Relaxed structures: amorphous Zr41Si28Hf23La8 oxide

A learned potential made each cell by melting and quenching, and DFT then relaxed it at 0 K.

A cell of the glass, with its volume free (Hf8La2O67Si10Zr14), relaxed in r2SCAN+rVV10:
101
Lattice="11.013 0 0 0 11.013 0 0 0 11.013" pbc="T T T"
O 8.956 5.363 0.205
O 10.313 8.089 0.285
O 7.16 9.427 0.374
O 3.038 4.265 0.519
Si 5.688 1.777 0.708
O 1.515 1.96 0.807
O 0.344 4.946 0.891
O 6.931 6.767 0.867
Zr 8.616 10.867 0.889
O 7.091 1.099 1.013
O 3.751 6.869 0.975
O 4.426 0.91 1.272
O 5.779 3.293 1.279
Hf 2.072 5.874 1.538
O 0.792 10.417 1.555
La 5.365 8.405 1.818
O 9.581 1.437 1.877
Zr 8.23 6.038 2.134
Zr 10.878 8.7 2.092
O 8.461 3.919 2.341
O 1.602 7.689 2.401
O 9.043 9.684 2.515
Zr 0.685 1.207 2.731
O 3.442 9.796 2.795
Si 9.292 2.649 2.931
O 9.926 6.833 2.951
Hf 6.513 3.406 3.272
O 7.222 7.739 3.32
O 6.036 10.483 3.321
O 2.311 5.303 3.449
O 6.678 5.331 3.401
Hf 4.243 0.538 3.467
O 10.761 2.899 3.511
O 2.367 1.227 3.637
O 4.797 2.51 3.713
O 4.49 7.553 3.871
O 8.112 2.218 4.035
Hf 2.698 8.437 4.011
O 10.74 0.086 4.225
Zr 7.577 9.631 4.209
O 0.558 8.615 4.399
Hf 6.038 6.712 4.801
O 4.538 5.055 4.911
Si 2.947 5.443 4.928
Zr 10.046 6.862 5.01
Si 10.692 9.815 5.137
O 9.366 8.804 5.255
O 2.553 6.907 5.537
O 4.288 0.807 5.566
O 6.413 3.292 5.57
O 8.244 6.39 5.576
O 8.105 10.986 5.575
O 6.607 8.564 5.724
Zr 4.244 2.918 5.76
O 2.698 9.509 5.784
O 2.478 4.29 5.981
Hf 7.868 1.764 6.162
O 0.135 6.762 6.604
O 0.327 9.996 6.613
O 5.969 6.323 6.813
O 2.636 2.101 6.969
O 8.582 3.561 7.019
Zr 1.537 8.138 7.032
Zr 2.83 0.144 7.058
Zr 6.755 4.562 7.306
Hf 7.701 7.79 7.259
O 0.126 3.498 7.402
O 6.439 1.562 7.548
O 9.491 1.409 7.736
O 4.755 3.703 7.661
O 8.879 9.236 7.921
Hf 1.97 3.747 7.964
Si 9.755 3.038 8.059
O 8.121 6.016 8.189
O 2.982 8.213 8.329
O 4.218 0.224 8.499
Zr 10.274 10.488 8.477
O 1.474 0.054 8.698
Si 5.694 0.841 8.76
O 3.027 5.269 8.911
O 0.329 8.567 8.863
O 6.803 7.96 9.151
O 6.605 10.612 9.212
O 6.698 4.135 9.31
O 10.658 6.073 9.508
O 9.535 3.595 9.57
O 2.914 2.594 9.653
Zr 4.627 4.033 9.718
O 0.865 3.829 9.879
Zr 3.585 7.1 9.899
O 5.234 5.922 10.032
Zr 7.346 5.951 10.05
Si 6.318 9.243 10.02
O 5.482 1.883 10.054
Si 0.183 7.487 10.062
O 9.785 10.895 10.329
O 4.742 8.975 10.428
Si 10.434 4.746 10.488
La 2.518 0.01 10.733
O 1.664 7.186 10.698
Si 1.973 3.208 10.903

A cell of the glass, with its volume free (Hf8La4O68Si9Zr14), relaxed in r2SCAN+rVV10:
103
Lattice="10.8492 0 0 0 10.8492 0 0 0 10.8492" pbc="T T T"
O 5.385 1.717 0.068
O 5.783 5.773 0.093
Zr 2.007 7.568 0.244
O 1.316 3.834 0.257
O 8.271 7.131 0.414
O 8.648 9.531 0.44
Zr 6.422 10.691 0.525
O 1.408 9.632 0.697
O 10.004 2.576 0.793
O 7.201 3.664 0.818
O 3.254 5.994 0.824
Zr 9.399 0.688 1.025
Si 6.342 4.916 1.352
Zr 3.196 10.664 1.367
O 0.695 6.811 1.525
Si 8.185 8.354 1.535
Hf 2.737 4.207 1.654
La 9.476 5.539 1.837
O 3.223 2.156 1.895
O 3.148 8.539 1.926
O 6.67 8.832 1.941
O 7.674 0.435 2.07
O 4.979 4.354 2.131
O 5.112 0.215 2.362
O 7.09 5.852 2.419
Zr 5.285 2.336 2.542
O 9.19 7.997 2.744
O 10.358 0.191 2.752
La 4.75 7.167 2.833
La 0.81 8.855 2.989
O 2.22 0.048 3.152
O 1.422 3.636 3.168
O 2.935 5.673 3.306
O 6.655 1.887 3.794
Zr 2.235 1.878 3.928
Zr 6.6 10.652 3.925
O 10.265 5.209 4.237
O 4.16 2.535 4.265
O 5.075 9.036 4.332
Si 10.135 0.314 4.388
O 8.375 3.522 4.414
Hf 1.472 5.219 4.543
O 8.542 0.457 4.645
O 0.728 7.241 4.752
O 0.275 1.526 4.886
O 10.568 9.724 4.969
Si 9.208 4.558 5.279
O 7.194 9.083 5.502
O 2.473 9.064 5.56
O 6.034 0.824 5.808
Zr 7.783 2.088 5.797
Si 5.683 8.47 5.752
O 2.737 1.325 5.906
O 1.544 3.798 5.946
O 5.67 6.844 5.851
Si 1.685 7.752 5.972
La 9.226 8.079 5.953
O 6.416 3.562 6.208
O 2.537 6.388 6.169
O 8.54 5.702 6.258
Zr 4.675 2.338 6.43
O 9.708 3.553 6.527
O 4.101 4.348 6.509
O 9.645 1.057 6.968
Zr 0.606 2.149 6.971
O 4.859 9.168 6.997
Hf 3.022 10.442 6.968
Zr 5.847 5.256 7.238
O 0.687 8.03 7.236
O 0.396 5.526 7.616
Hf 2.485 4.926 7.676
O 1.246 0.314 7.752
O 4.18 0.913 8.015
O 7.491 1.86 7.988
O 8.872 9.275 7.998
Hf 9.401 4.768 8.237
O 2.25 3.004 8.3
O 5.21 3.098 8.504
O 6.441 7.358 8.546
Zr 8.727 0.345 8.574
O 4.273 5.583 8.625
O 9.541 6.851 8.591
Si 0.421 7.017 8.558
O 7.425 4.605 8.651
O 2.884 9.37 8.713
O 10.499 2.975 8.917
Hf 4.918 8.846 9.069
O 1.796 6.334 9.278
Hf 8.055 8.051 9.43
O 6.764 9.733 9.516
Zr 3.641 2.22 9.625
Hf 1.176 10.241 9.585
Zr 6.803 2.843 9.683
O 0.447 8.274 9.706
O 10.271 0.312 9.945
O 4.075 7.449 10.15
O 9.833 4.845 10.333
Si 4.262 5.743 10.304
O 7.867 1.151 10.405
O 2.429 0.788 10.472
Si 10.729 3.471 10.494
O 3.852 4.049 10.546
O 4.588 9.94 10.817

A cell of the glass, with its volume free (Hf8La2O67Si10Zr14), relaxed in r2SCAN+rVV10:
101
Lattice="10.8415 0 0 0 10.8415 0 0 0 10.8415" pbc="T T T"
O 10.288 0.121 0.074
O 5.792 1.841 0.113
Hf 9.555 4.673 0.065
Si 7.936 8.608 0.065
O 1.864 2.527 0.537
O 0.858 7.883 0.491
O 6.941 7.456 0.613
Si 7.261 2.373 0.722
O 7.513 3.995 0.699
O 3.647 0.009 0.934
O 10.218 3.098 0.995
Zr 3.78 1.981 1.084
Si 3.626 5.247 1.118
O 3.088 6.775 1.087
O 9.162 8.906 1.126
O 5.236 5.407 1.155
O 9.35 6.016 1.522
O 7.859 1.496 1.981
La 4.98 8.17 2.106
O 2.835 4.354 2.206
Hf 9.726 10.772 2.155
Zr 10.692 7.421 2.266
O 5.331 2.638 2.365
Zr 0.892 2.883 2.353
O 0.202 1.16 2.824
O 2.813 1.72 2.813
O 1.005 6.022 2.919
O 5.92 10.101 2.996
O 0.042 9.34 3.062
La 8.146 5.409 3.442
Zr 6.844 0.733 3.67
O 10.039 3.817 3.813
O 3.483 7.287 3.753
O 8.608 10.547 3.778
Si 5.071 3.194 3.854
O 6.229 6.762 3.938
O 9.427 7.367 3.971
Hf 2.532 5.571 4.121
O 4.141 4.396 4.287
O 3.406 10.115 4.349
O 6.633 3.505 4.405
O 1.482 2.896 4.577
Hf 2.716 1.058 4.737
O 4.746 1.868 4.78
Zr 10.02 8.986 5.018
Si 0.17 3.705 5.096
O 0.818 5.164 5.425
O 1.149 8.102 5.411
Hf 3.15 8.482 5.391
Si 6.097 6.76 5.555
O 1.113 0.06 5.745
O 7.095 1.107 5.766
O 2.887 6.384 6.127
O 7.618 6.777 6.111
O 5.579 5.339 6.234
O 5.117 7.925 6.19
O 8.506 9.681 6.187
O 10.336 3.105 6.447
Zr 6.228 3.26 6.454
O 10.007 7.847 6.823
Si 7.587 10.791 6.807
O 3.181 1.119 6.92
Zr 0.822 6.637 6.923
O 4.085 3.422 6.967
O 7.942 3.745 7.259
O 3.12 9.235 7.321
O 9.913 5.498 7.476
Si 9.507 3.941 7.572
Hf 3.961 5.359 7.591
Zr 1.641 10.747 7.647
O 6.384 10.076 7.68
O 5.659 1.866 7.947
Si 4.034 2.085 7.908
Zr 8.45 7.037 7.905
O 8.245 0.775 8.079
O 1.964 5.011 8.206
Zr 4.913 8.658 8.341
O 10.591 10.33 8.356
O 0.974 1.723 8.643
O 6.478 7.344 8.718
O 0.931 7.658 8.75
O 5.497 4.711 8.842
O 3.741 6.941 8.779
O 9.982 3.403 9.048
O 4.514 10.712 9.234
Zr 9.909 1.221 9.286
O 3.405 2.383 9.348
Hf 6.537 0.616 9.396
O 8.31 5.61 9.517
Hf 1.611 3.462 9.597
O 8.905 8.311 9.572
O 1.988 10.046 9.789
Zr 10.827 9.116 10.037
Zr 2.102 6.631 10.103
Zr 6.398 5.683 10.237
O 8.092 1.783 10.265
O 0.613 5.179 10.446
Si 3.5 10.083 10.382
O 3.166 4.718 10.48
O 4.212 8.636 10.476
O 7.074 9.928 10.556

A cell of the glass, with its volume free (Hf8La2O65Si9Zr14), relaxed in r2SCAN+rVV10:
98
Lattice="10.7753 0 0 0 10.7753 0 0 0 10.7753" pbc="T T T"
O 2.255 3.875 0.135
Si 10.3 9.43 0.05
Zr 1.178 6.275 0.184
O 0.075 0.217 0.252
O 3.609 0.456 0.272
Zr 8.744 5.272 0.386
O 0.481 8.191 0.507
Zr 8.853 1.218 0.663
O 5.934 9.542 1.04
Si 5.666 3.95 1.146
O 9 9.565 1.083
O 4.451 5.063 1.156
Hf 5.391 0.61 1.338
O 10.57 4.927 1.354
Zr 7.314 8.198 1.48
O 1.981 1.908 1.729
O 7.074 4.454 1.704
O 4.862 2.702 1.826
O 9.997 2.16 1.885
O 2.27 5.917 1.862
Zr 2.807 3.805 2.098
O 8.731 6.631 2.1
O 7.405 0.876 2.181
O 3.704 8.459 2.244
O 6.143 6.825 2.368
Zr 4.138 6.642 2.791
Zr 0.523 1.195 3.047
Si 10.502 4.762 2.968
O 1.244 10.055 3.03
O 4.559 0.343 3.284
O 1.056 3.837 3.372
O 7.708 9.23 3.417
Si 7.945 0.084 3.526
O 9.111 4.307 3.604
Hf 7.488 5.503 3.55
La 10.136 8.394 3.592
O 9.526 0.276 3.719
O 0.172 6.15 3.719
Zr 3.024 9.49 3.733
O 3.526 4.851 3.838
O 2.519 7.498 4.402
O 5.208 6.744 4.649
Si 5.37 0.183 4.732
O 6.94 0.6 4.694
O 6.377 4.316 4.678
O 1.517 1.512 4.807
Hf 1.747 5.456 4.847
O 8.103 7.024 4.764
O 5.174 9.346 4.88
Zr 6.551 7.981 5.544
O 10.575 9.29 5.661
O 3.595 3.207 5.823
O 2.568 9.665 5.77
O 4.614 0.862 5.922
Si 2.075 2.609 5.867
Zr 4.94 5.002 5.856
O 1.066 3.86 6.055
O 3.144 5.848 6.34
O 0.718 6.518 6.315
Hf 2.357 7.752 6.572
O 6.23 6.483 6.911
Hf 1.358 10.615 6.99
O 7.583 9.384 7.132
O 2.234 1.669 7.182
O 10.256 0.5 7.311
Zr 9.674 8.865 7.379
Zr 4.396 2.049 7.508
O 8.976 7.007 7.6
O 4.03 8.095 7.588
O 9.032 2.96 7.703
La 10.335 5.034 7.694
O 6.435 1.606 7.8
O 5.059 4.024 7.83
O 1.076 8.795 7.826
Si 9.829 1.686 8.321
Zr 7.247 6.821 8.637
O 4.661 0.031 8.656
Hf 6.735 10.599 8.701
O 7.837 4.962 9.046
O 2.081 0.072 9.089
Zr 7.302 2.986 9.082
Si 4.602 7.9 9.064
O 6.096 8.634 9.124
O 8.62 0.987 9.211
O 0.261 2.3 9.226
O 3.395 2.591 9.249
O 2.39 5.969 9.39
O 5.058 6.386 9.446
O 9.608 9.22 9.371
Hf 3.89 4.615 9.604
Si 3.486 10.316 9.698
O 10.301 5.748 9.871
O 3.603 8.736 10.047
O 5.743 3.701 10.319
Hf 1.837 1.818 10.417
O 6.604 1.032 10.47
O 7.743 7.037 10.61
O 8.51 3.137 10.71

A cell of the glass, with its volume free (Hf7La4O66Si9Zr14), relaxed in r2SCAN+rVV10:
100
Lattice="11.0166 0 0 0 11.0166 0 0 0 11.0166" pbc="T T T"
O 1.136 6.226 0.133
O 1.436 8.978 0.282
Si 1.935 1.987 0.415
O 9.609 6.602 0.492
La 7.746 9.9 0.698
O 9.209 0.763 0.833
La 2.999 5.058 0.769
Hf 5.307 7.54 0.833
O 4.78 9.562 0.772
O 2.833 0.689 0.857
O 9.978 9.281 1.135
O 5.544 5.522 1.216
O 6.233 0.938 1.262
Zr 0.151 7.657 1.284
La 8.383 4.68 1.409
O 1.798 3.024 1.669
O 3.735 7.224 2.019
O 7.015 8.067 2.091
Hf 4.158 10.865 2.222
Si 9.604 1.328 2.294
O 9.502 2.944 2.475
O 6.613 3.408 2.633
O 0.114 1.059 2.71
O 0.015 5.029 2.845
O 3.396 4.718 3.149
O 1.016 7.699 3.078
Zr 6.46 1.558 3.233
Hf 5.382 4.913 3.207
O 3.128 9.668 3.234
Zr 0.49 3.101 3.255
O 8.47 0.816 3.377
Si 7.692 7.416 3.422
O 9.311 7.367 3.377
O 6.012 10.441 3.422
O 7.185 5.879 3.504
O 4.45 1.478 3.614
Hf 2.934 7.766 3.752
Hf 10.886 6.409 4.287
O 4.641 6.482 4.526
O 7.046 8.158 4.747
O 1.674 3.439 4.879
O 5.03 3.748 5.007
O 1.891 6.346 4.97
O 10.405 2.326 5.191
O 6.713 1.367 5.333
Zr 3.186 4.726 5.383
Hf 6.424 10.02 5.383
Hf 8.796 1.231 5.526
O 10.291 4.939 5.605
O 2.656 8.615 5.646
O 8.547 10.28 5.627
Zr 4.571 1.83 5.796
O 4.53 10.762 5.803
Zr 5.934 6.859 6.071
O 10.718 7.436 6.081
O 7.681 5.971 6.362
O 5.13 8.672 6.478
Zr 0.481 3.43 6.661
Si 3.543 9.567 6.66
O 3.285 2.975 6.843
O 4.2 5.961 6.971
Zr 1.579 7.156 7.017
O 2.567 10.94 7.001
O 1.716 5.077 7.065
Zr 9.489 6.054 7.145
O 11.003 10.216 7.218
O 8.911 1.163 7.48
O 6.847 10.418 7.54
Zr 9.072 10.04 7.686
Si 1.183 0.128 7.82
O 5.216 1.508 7.82
O 0.733 1.708 7.823
O 8.315 8.117 8.013
O 2.927 8.599 8.026
O 10.249 4.247 8.144
O 5.629 4.094 8.202
Si 4.904 5.515 8.398
O 6.043 6.711 8.423
Si 5.867 0.19 8.542
O 0.158 6.86 8.459
Zr 4.008 2.997 8.86
Si 7.492 7.199 9.098
O 4.634 10.352 9.098
O 8.509 5.932 9.192
O 1.496 10.595 9.344
O 3.763 5.055 9.443
La 9.486 2.22 9.597
O 9.568 10.435 9.641
O 6.835 0.686 9.811
Zr 10.569 5.612 10.017
Zr 3.207 9.256 10.042
O 2.458 2.947 10.225
O 3.996 7.48 10.353
O 7.007 7.947 10.44
O 4.956 2.43 10.546
O 0.475 1.489 10.923
Si 6.386 1.871 10.923
O 7.573 2.938 10.926
O 10.095 3.95 10.919
Zr 0.084 10.53 10.97

A cell of the glass, with its volume free (Hf8La2O67Si10Zr14), relaxed in r2SCAN+rVV10:
101
Lattice="11.0147 0 0 0 11.0147 0 0 0 11.0147" pbc="T T T"
Si 9.891 7.517 0.028
Hf 4.417 7.771 0.084
Hf 1.674 5.893 0.432
O 4.462 3.186 0.937
Si 8.419 4.037 0.966
O 8.291 2.411 1.192
O 7.091 4.958 1.213
O 1.17 9.19 1.252
O 5.948 1.139 1.483
O 3.36 6.479 1.48
Zr 5.118 4.979 1.63
O 10.005 7.229 1.621
O 5.853 7.803 1.554
Zr 7.798 0.284 1.677
O 9.853 0.354 1.683
O 1.471 2.327 1.785
Hf 10.466 2.296 1.866
O 9.658 4.357 1.997
O 8.331 9.199 1.999
Si 4.862 2.121 2.155
O 1.097 5.627 2.339
Zr 10.437 9.325 2.313
Si 6.964 8.426 2.528
O 3.639 1.309 2.741
O 5.516 3.269 3.147
O 6.363 9.762 3.268
O 4.647 5.661 3.422
Hf 10.373 6.003 3.412
O 7.453 7.265 3.543
Zr 2.664 6.213 3.649
O 7.824 0.778 3.752
O 10.963 2.234 3.819
Zr 2.119 1.997 3.892
O 10.855 7.965 3.888
O 10.927 10.458 3.88
O 2.616 3.992 4.133
O 2.724 8.08 4.392
Si 6.924 10.658 4.538
O 9.257 5.251 4.823
O 2.215 0.014 4.934
Zr 4.848 4.125 4.936
O 0.84 5.725 4.886
Si 6.779 6.954 5.015
Zr 1.111 9.245 5.086
O 3.811 2.197 5.233
O 5.652 0.099 5.335
O 6.488 5.415 5.282
O 5.548 7.948 5.295
La 9.828 0.918 5.352
O 8.063 10.054 5.538
O 3.404 5.782 5.617
O 7.99 7.384 6.049
Zr 3.891 0.417 6.119
O 1.235 2.496 6.141
Zr 1.748 4.526 6.192
O 5.973 3.257 6.4
Zr 3.901 7.751 6.403
O 10.626 9.78 6.44
Hf 8.921 5.572 6.753
O 1.773 8.077 6.765
Hf 8.935 8.886 6.963
O 3.552 3.88 7.284
O 3.901 9.621 7.267
Si 1.086 1.686 7.588
Si 4.928 3.007 7.567
O 10.043 4.181 7.567
O 10.073 7.172 7.562
O 2.162 0.491 7.662
O 10.504 1.321 7.663
O 4.676 1.433 7.8
O 1.753 5.545 7.985
O 4.438 6.666 7.967
O 7.445 5.576 8.098
Zr 0.966 7.359 8.394
O 7.91 9.427 8.515
O 1.257 2.711 8.819
O 5.264 3.732 9.012
Hf 3.655 5.188 8.99
O 8.076 1.976 9.051
Zr 9.776 2.836 9.079
Hf 3.404 10.546 9.141
O 5.502 10.497 9.188
O 1.464 9.145 9.359
Si 6.749 9.552 9.635
Zr 7.092 5.905 9.918
O 6.099 8.06 9.914
O 2.735 6.899 10.007
La 6.046 1.646 10.063
O 3.556 1.259 10.167
O 0.085 6.645 10.343
O 8.609 4.379 10.387
O 8.474 7.206 10.443
O 1.093 0.291 10.593
O 2.409 4.32 10.596
O 5.075 5.741 10.612
Zr 1.906 2.213 10.77
O 10.258 9.119 10.778
O 3.631 9.476 10.802
Si 0.83 9.739 10.754
O 10.775 2.726 10.899
O 7.315 10.447 10.898
